Relaxed structures: CdTe/CdSe0.5625Te0.4375 on CdTe(110)

Each layer is strained to the substrate's lattice, and an alloy is one quasirandom cell.

Bulk CdSe0.5625Te0.4375, strained in its (110) plane (16 Cd, 9 Se and 7 Te atoms), relaxed in r2SCAN+rVV10:
32
Lattice="9.232 0 0 0 13.056 0 0 0 8.6064" pbc="T T T"
Cd 4.517 0.051 1.091
Se 2.322 4.911 1.125
Se 6.911 4.907 1.129
Se 2.333 11.491 1.148
Te 6.907 11.496 1.129
Cd 0.001 6.353 1.165
Cd 4.617 6.368 1.177
Cd 0.107 13.012 1.17
Cd 6.925 3.124 3.137
Cd 2.318 9.662 3.14
Se 0.031 1.733 3.184
Se 4.586 1.734 3.19
Cd 2.309 3.225 3.216
Se 0.032 8.138 3.19
Se 4.585 8.147 3.187
Cd 6.917 9.558 3.218
Cd 9.228 0.07 5.278
Se 2.322 4.896 5.328
Te 6.91 4.915 5.337
Cd 0.11 6.454 5.283
Cd 4.507 6.475 5.271
Te 2.328 11.498 5.326
Te 6.899 11.493 5.32
Cd 4.613 0.165 5.37
Cd 2.397 3.356 7.539
Cd 6.926 9.741 7.53
Te 0.029 1.74 7.565
Se 4.577 1.731 7.57
Cd 6.824 3.248 7.632
Te 0.041 8.14 7.562
Te 4.578 8.141 7.562
Cd 2.309 9.869 7.636

A superlattice of the two layers (64 Cd, 18 Se and 46 Te atoms), relaxed in r2SCAN:
128
Lattice="9.232 0 0 0 13.056 0 0 0 35.6768" pbc="T T T"
Cd 4.62 0.112 1.079
Cd 9.229 0.047 1.182
Te 2.325 4.892 1.18
Te 6.91 4.895 1.224
Cd 0.003 6.516 1.195
Cd 4.616 6.546 1.224
Te 2.327 11.501 1.225
Te 6.906 11.488 1.2
Te 4.62 1.653 3.466
Te 9.231 1.654 3.515
Cd 2.31 3.277 3.502
Cd 6.925 3.284 3.539
Te 4.619 8.197 3.515
Te 9.23 8.19 3.484
Cd 2.311 9.825 3.51
Cd 6.922 9.838 3.499
Cd 0.001 0.025 5.819
Cd 4.616 0.025 5.784
Te 2.307 4.924 5.802
Te 6.926 4.931 5.831
Cd 0.002 6.564 5.801
Cd 4.615 6.556 5.815
Te 2.308 11.45 5.824
Te 6.925 11.453 5.815
Te 0.002 1.662 8.123
Te 4.615 1.657 8.101
Cd 2.309 3.293 8.113
Cd 6.923 3.289 8.131
Te 0.002 8.185 8.117
Te 4.615 8.184 8.124
Cd 2.309 9.818 8.131
Cd 6.923 9.813 8.114
Cd 0.001 0.027 10.428
Cd 4.615 0.031 10.418
Te 2.309 4.916 10.43
Te 6.924 4.92 10.439
Cd 0.002 6.55 10.424
Cd 4.614 6.55 10.429
Te 2.309 11.453 10.438
Te 6.923 11.457 10.411
Te 0 1.657 12.736
Te 4.617 1.655 12.735
Cd 2.308 3.286 12.743
Cd 6.924 3.289 12.749
Te 0 8.193 12.725
Te 4.615 8.193 12.727
Cd 6.923 9.825 12.714
Cd 2.308 9.827 12.752
Te 2.308 4.923 15.046
Cd 0.004 6.561 15.03
Cd 4.612 6.56 15.028
Te 6.924 11.454 15.018
Cd 0 0.042 15.052
Cd 4.615 0.04 15.057
Te 6.924 4.924 15.054
Te 2.308 11.454 15.07
Cd 6.924 9.763 17.282
Te 0.014 1.671 17.365
Te 4.6 1.676 17.378
Cd 2.301 3.34 17.392
Cd 6.928 3.311 17.383
Te 0.015 8.141 17.366
Te 4.602 8.14 17.361
Cd 2.309 9.818 17.378
Se 6.927 4.904 19.525
Se 2.313 11.41 19.534
Te 6.924 11.437 19.544
Se 2.305 4.91 19.565
Cd 4.618 6.346 19.573
Cd -0.001 6.355 19.586
Cd 0.113 12.963 19.6
Cd 4.508 12.986 19.628
Cd 6.925 3.106 21.531
Se 0.032 1.704 21.592
Se 4.586 1.705 21.649
Cd 2.309 3.203 21.641
Se 0.033 8.108 21.626
Se 4.582 8.11 21.598
Cd 6.92 9.517 21.636
Cd 2.312 9.627 21.555
Cd 9.225 0.045 23.696
Te 6.91 4.885 23.741
Cd 0.109 6.422 23.715
Cd 4.509 6.448 23.692
Te 2.327 11.474 23.733
Te 6.898 11.463 23.735
Cd 4.615 0.134 23.821
Se 2.324 4.869 23.757
Te 0.027 1.714 25.982
Se 4.579 1.707 26.01
Cd 6.824 3.226 26.042
Cd 2.394 3.327 25.965
Te 0.039 8.118 25.985
Te 4.579 8.119 25.98
Cd 6.926 9.722 25.956
Cd 2.309 9.845 26.043
Cd 4.519 0.018 28.129
Se 6.911 4.882 28.15
Se 2.321 4.892 28.151
Cd 4.62 6.349 28.202
Cd 9.229 6.333 28.192
Se 2.331 11.462 28.166
Te 6.909 11.465 28.174
Cd 0.106 12.988 28.191
Se 0.032 1.703 30.216
Se 4.586 1.712 30.219
Cd 6.928 3.103 30.163
Cd 2.308 3.201 30.235
Se 0.031 8.106 30.231
Se 4.585 8.115 30.227
Cd 2.315 9.628 30.162
Cd 6.918 9.532 30.27
Cd 9.226 0.031 32.307
Cd 0.104 6.423 32.33
Cd 4.514 6.446 32.319
Te 2.327 11.473 32.333
Cd 4.615 0.124 32.385
Se 2.323 4.873 32.351
Te 6.91 4.891 32.361
Te 6.899 11.464 32.378
Cd 2.406 3.281 34.522
Te 0.015 1.709 34.582
Se 4.592 1.688 34.572
Cd 6.816 3.197 34.629
Te 0.023 8.157 34.58
Te 4.594 8.158 34.587
Cd 2.308 9.832 34.631
Cd 6.925 9.77 34.63
